Relaxed surfaces of Zr3Te (I-4)

Miller indices refer to the conventional cell with roughly a = 11.4 Å, c = 5.7 Å. A slab's termination, or an adsorbate's site, needn't be the most stable one. Unless it was free, the lattice is the bulk crystal's, which may come from another functional.

A (001) slab (12 Te and 36 Zr atoms), relaxed in r2SCAN:
48
Lattice="11.3919 0 0 0 11.3919 0 0 0 23.3506" pbc="T T F"
Zr 1.945 3.716 7.652
Zr 9.447 7.676 7.652
Zr 10.365 4.694 7.867
Zr 1.027 6.698 7.867
Te 6.086 3.348 8.735
Te 5.306 8.044 8.735
Te 9.045 0.386 8.762
Zr 3.949 5.403 8.838
Zr 7.443 5.989 8.838
Te 2.347 11.006 8.762
Zr 0.303 1.74 8.987
Zr 11.089 9.652 8.987
Zr 8.969 3.363 10.11
Zr 2.423 8.029 10.11
Zr 3.396 2.423 10.221
Zr 0.962 4.633 10.219
Zr 10.43 6.759 10.219
Zr 7.996 8.969 10.221
Zr 6.787 1.086 10.59
Zr 4.605 10.306 10.59
Te 3.325 5.511 11.599
Te 8.067 5.881 11.599
Zr 1.71 0.101 11.669
Zr 5.797 3.986 11.682
Zr 5.595 7.406 11.682
Zr 9.682 11.29 11.669
Te 11.207 2.371 11.751
Te 0.185 9.021 11.751
Zr 4.61 1.091 12.761
Zr 6.782 10.301 12.761
Zr 8.119 2.3 13.13
Zr 10.329 4.734 13.131
Zr 1.063 6.658 13.131
Zr 3.273 9.092 13.13
Zr 2.333 3.273 13.24
Zr 9.059 8.119 13.24
Zr 7.435 5.393 14.363
Zr 3.956 5.999 14.363
Zr 11.099 1.747 14.513
Zr 0.293 9.645 14.513
Te 2.348 0.39 14.616
Te 5.31 3.349 14.589
Te 6.082 8.043 14.589
Te 9.044 11.002 14.616
Zr 1.002 4.669 15.484
Zr 10.39 6.723 15.484
Zr 9.412 3.751 15.699
Zr 1.98 7.641 15.699

A (001) slab with H added as an adsorbate (1 H, 12 Te and 36 Zr atoms), relaxed in r2SCAN with the first 28 atoms held:
49
Lattice="11.3919 0 0 0 11.3919 0 0 0 23.3506" pbc="T T F"
Zr 1.945 3.716 6.402
Zr 9.447 7.676 6.402
Zr 10.365 4.694 6.617
Zr 1.027 6.698 6.617
Te 9.045 0.386 7.512
Te 6.086 3.348 7.485
Te 5.306 8.044 7.485
Te 2.347 11.006 7.512
Zr 3.949 5.403 7.588
Zr 7.443 5.989 7.588
Zr 0.303 1.74 7.737
Zr 11.089 9.652 7.737
Zr 8.969 3.363 8.86
Zr 2.423 8.029 8.86
Zr 3.396 2.423 8.971
Zr 0.962 4.633 8.969
Zr 10.43 6.759 8.969
Zr 7.996 8.969 8.971
Zr 6.787 1.086 9.34
Zr 4.605 10.306 9.34
Te 3.325 5.511 10.349
Te 8.067 5.881 10.349
Zr 1.71 0.101 10.419
Zr 5.797 3.986 10.432
Zr 5.595 7.406 10.432
Zr 9.682 11.29 10.419
Te 11.207 2.371 10.501
Te 0.185 9.021 10.501
Zr 4.62 1.09 11.511
Zr 6.777 10.31 11.513
Zr 8.098 2.32 11.914
Zr 10.303 4.708 11.909
Zr 1.046 6.652 11.892
Zr 3.272 9.082 11.873
Zr 2.335 3.267 11.968
Zr 9.053 8.123 11.99
Zr 7.379 5.439 13.081
Zr 3.938 5.994 13.125
Zr 11.149 1.733 13.268
Te 5.31 3.356 13.338
Te 6.043 8.07 13.342
Zr 0.293 9.631 13.274
Te 2.374 0.356 13.362
Te 9.059 11.005 13.359
Zr 0.99 4.626 14.23
Zr 10.364 6.677 14.253
Zr 1.983 7.639 14.449
Zr 9.403 3.744 14.517
H 11.274 2.872 14.994

A (001) slab with H added as an adsorbate (1 H, 12 Te and 36 Zr atoms), relaxed in r2SCAN with the first 28 atoms held:
49
Lattice="11.3919 0 0 0 11.3919 0 0 0 23.3506" pbc="T T F"
Zr 1.945 3.716 6.402
Zr 9.447 7.676 6.402
Zr 10.365 4.694 6.617
Zr 1.027 6.698 6.617
Te 9.045 0.386 7.512
Te 6.086 3.348 7.485
Te 5.306 8.044 7.485
Te 2.347 11.006 7.512
Zr 3.949 5.403 7.588
Zr 7.443 5.989 7.588
Zr 0.303 1.74 7.737
Zr 11.089 9.652 7.737
Zr 8.969 3.363 8.86
Zr 2.423 8.029 8.86
Zr 3.396 2.423 8.971
Zr 0.962 4.633 8.969
Zr 10.43 6.759 8.969
Zr 7.996 8.969 8.971
Zr 6.787 1.086 9.34
Zr 4.605 10.306 9.34
Te 3.325 5.511 10.349
Te 8.067 5.881 10.349
Zr 1.71 0.101 10.419
Zr 5.797 3.986 10.432
Zr 5.595 7.406 10.432
Zr 9.682 11.29 10.419
Te 11.207 2.371 10.501
Te 0.185 9.021 10.501
Zr 4.626 1.093 11.517
Zr 6.781 10.311 11.515
Zr 8.112 2.29 11.853
Zr 10.323 4.726 11.914
Zr 1.067 6.661 11.905
Zr 3.281 9.102 11.88
Zr 2.339 3.256 11.968
Zr 9.053 8.132 11.969
Zr 7.454 5.417 13.133
Zr 3.97 5.984 13.106
Zr 11.111 1.765 13.274
Te 5.359 3.347 13.343
Te 6.077 8.052 13.337
Zr 0.291 9.663 13.258
Te 2.359 0.393 13.362
Te 9.048 11.021 13.364
Zr 1.016 4.69 14.274
Zr 10.411 6.736 14.269
Zr 9.386 3.724 14.486
Zr 1.996 7.652 14.451
H 10.707 5.028 15.493

A (001) slab with H added as an adsorbate (1 H, 12 Te and 36 Zr atoms), relaxed in r2SCAN with the first 28 atoms held:
49
Lattice="11.3919 0 0 0 11.3919 0 0 0 23.3506" pbc="T T F"
Zr 1.945 3.716 6.402
Zr 9.447 7.676 6.402
Zr 10.365 4.694 6.617
Zr 1.027 6.698 6.617
Te 9.045 0.386 7.512
Te 6.086 3.348 7.485
Te 5.306 8.044 7.485
Te 2.347 11.006 7.512
Zr 3.949 5.403 7.588
Zr 7.443 5.989 7.588
Zr 0.303 1.74 7.737
Zr 11.089 9.652 7.737
Zr 8.969 3.363 8.86
Zr 2.423 8.029 8.86
Zr 3.396 2.423 8.971
Zr 0.962 4.633 8.969
Zr 10.43 6.759 8.969
Zr 7.996 8.969 8.971
Zr 6.787 1.086 9.34
Zr 4.605 10.306 9.34
Te 3.325 5.511 10.349
Te 8.067 5.881 10.349
Zr 1.71 0.101 10.419
Zr 5.797 3.986 10.432
Zr 5.595 7.406 10.432
Zr 9.682 11.29 10.419
Te 11.207 2.371 10.501
Te 0.185 9.021 10.501
Zr 4.639 1.07 11.536
Zr 6.752 10.321 11.536
Zr 8.139 2.307 11.868
Zr 10.334 4.737 11.877
Zr 1.058 6.655 11.877
Zr 3.254 9.085 11.868
Zr 2.321 3.288 11.994
Zr 9.071 8.104 11.994
H 5.687 11.383 12.853
Zr 7.433 5.373 13.11
Zr 3.959 6.018 13.11
Zr 11.09 1.741 13.259
Te 5.275 3.381 13.343
Te 6.118 8.01 13.344
Zr 0.302 9.651 13.26
Te 2.321 0.41 13.369
Te 9.07 10.982 13.369
Zr 1.002 4.671 14.234
Zr 10.389 6.72 14.233
Zr 9.414 3.747 14.441
Zr 1.977 7.643 14.441

A (001) slab (12 Te and 36 Zr atoms), relaxed in HSE06+D4 with the first 28 atoms held:
48
Lattice="11.3919 0 0 0 11.3919 0 0 0 23.3506" pbc="T T F"
Zr 1.945 3.716 6.402
Zr 9.447 7.676 6.402
Zr 10.365 4.694 6.617
Zr 1.027 6.698 6.617
Te 9.045 0.386 7.512
Te 6.086 3.348 7.485
Te 5.306 8.044 7.485
Te 2.347 11.006 7.512
Zr 3.949 5.403 7.588
Zr 7.443 5.989 7.588
Zr 0.303 1.74 7.737
Zr 11.089 9.652 7.737
Zr 8.969 3.363 8.86
Zr 2.423 8.029 8.86
Zr 3.396 2.423 8.971
Zr 0.962 4.633 8.969
Zr 10.43 6.759 8.969
Zr 7.996 8.969 8.971
Zr 6.787 1.086 9.34
Zr 4.605 10.306 9.34
Te 3.325 5.511 10.349
Te 8.067 5.881 10.349
Zr 1.71 0.101 10.419
Zr 5.797 3.986 10.432
Zr 5.595 7.406 10.432
Zr 9.682 11.29 10.419
Te 11.207 2.371 10.501
Te 0.185 9.021 10.501
Zr 4.603 1.093 11.485
Zr 6.789 10.299 11.485
Zr 8.137 2.297 11.849
Zr 3.255 9.095 11.849
Zr 2.326 3.279 11.947
Zr 10.324 4.727 11.856
Zr 1.068 6.665 11.856
Zr 9.066 8.113 11.947
Zr 7.422 5.378 13.08
Zr 3.97 6.014 13.08
Zr 11.093 1.734 13.233
Zr 0.299 9.657 13.233
Te 2.337 0.407 13.317
Te 5.274 3.362 13.287
Te 6.118 8.03 13.287
Te 9.055 10.985 13.317
Zr 0.991 4.67 14.181
Zr 10.401 6.721 14.181
Zr 9.41 3.75 14.415
Zr 1.982 7.642 14.415

A (001) slab with H added as an adsorbate (1 H, 12 Te and 36 Zr atoms), relaxed in HSE06+D4 with the first 28 atoms held:
49
Lattice="11.3919 0 0 0 11.3919 0 0 0 23.3506" pbc="T T F"
Zr 1.945 3.716 6.402
Zr 9.447 7.676 6.402
Zr 10.365 4.694 6.617
Zr 1.027 6.698 6.617
Te 9.045 0.386 7.512
Te 6.086 3.348 7.485
Te 5.306 8.044 7.485
Te 2.347 11.006 7.512
Zr 3.949 5.403 7.588
Zr 7.443 5.989 7.588
Zr 0.303 1.74 7.737
Zr 11.089 9.652 7.737
Zr 8.969 3.363 8.86
Zr 2.423 8.029 8.86
Zr 3.396 2.423 8.971
Zr 0.962 4.633 8.969
Zr 10.43 6.759 8.969
Zr 7.996 8.969 8.971
Zr 6.787 1.086 9.34
Zr 4.605 10.306 9.34
Te 3.325 5.511 10.349
Te 8.067 5.881 10.349
Zr 1.71 0.101 10.419
Zr 5.797 3.986 10.432
Zr 5.595 7.406 10.432
Zr 9.682 11.29 10.419
Te 11.207 2.371 10.501
Te 0.185 9.021 10.501
Zr 4.611 1.088 11.487
Zr 6.783 10.306 11.485
Zr 3.259 9.086 11.847
Zr 8.109 2.32 11.88
Zr 2.333 3.269 11.929
Zr 10.301 4.706 11.885
Zr 1.05 6.658 11.865
Zr 9.054 8.123 11.949
Zr 7.362 5.408 13.042
Zr 3.955 6.006 13.092
Zr 11.14 1.718 13.23
Zr 0.295 9.647 13.241
Te 2.359 0.374 13.313
Te 5.266 3.366 13.283
Te 6.086 8.048 13.287
Te 9.067 10.988 13.307
Zr 0.99 4.632 14.179
Zr 10.379 6.68 14.205
Zr 1.987 7.641 14.412
Zr 9.404 3.748 14.485
H 11.269 2.897 14.919

A (001) slab with H added as an adsorbate (1 H, 12 Te and 36 Zr atoms), relaxed in HSE06+D4 with the first 28 atoms held:
49
Lattice="11.3919 0 0 0 11.3919 0 0 0 23.3506" pbc="T T F"
Zr 1.945 3.716 6.402
Zr 9.447 7.676 6.402
Zr 10.365 4.694 6.617
Zr 1.027 6.698 6.617
Te 9.045 0.386 7.512
Te 6.086 3.348 7.485
Te 5.306 8.044 7.485
Te 2.347 11.006 7.512
Zr 3.949 5.403 7.588
Zr 7.443 5.989 7.588
Zr 0.303 1.74 7.737
Zr 11.089 9.652 7.737
Zr 8.969 3.363 8.86
Zr 2.423 8.029 8.86
Zr 3.396 2.423 8.971
Zr 0.962 4.633 8.969
Zr 10.43 6.759 8.969
Zr 7.996 8.969 8.971
Zr 6.787 1.086 9.34
Zr 4.605 10.306 9.34
Te 3.325 5.511 10.349
Te 8.067 5.881 10.349
Zr 1.71 0.101 10.419
Zr 5.797 3.986 10.432
Zr 5.595 7.406 10.432
Zr 9.682 11.29 10.419
Te 11.207 2.371 10.501
Te 0.185 9.021 10.501
Zr 4.615 1.096 11.486
Zr 6.79 10.306 11.484
Zr 8.131 2.295 11.819
Zr 2.335 3.256 11.925
Zr 10.321 4.72 11.89
Zr 1.07 6.665 11.88
Zr 9.057 8.129 11.927
Zr 3.261 9.106 11.851
Zr 7.436 5.396 13.096
Zr 3.981 6.005 13.072
Zr 11.106 1.758 13.243
Zr 0.296 9.677 13.228
Te 2.349 0.408 13.312
Te 5.31 3.365 13.287
Te 6.116 8.037 13.282
Te 9.06 11.005 13.312
Zr 1.007 4.69 14.225
Zr 10.419 6.742 14.217
Zr 1.994 7.653 14.418
Zr 9.384 3.728 14.454
H 10.712 5.041 15.421
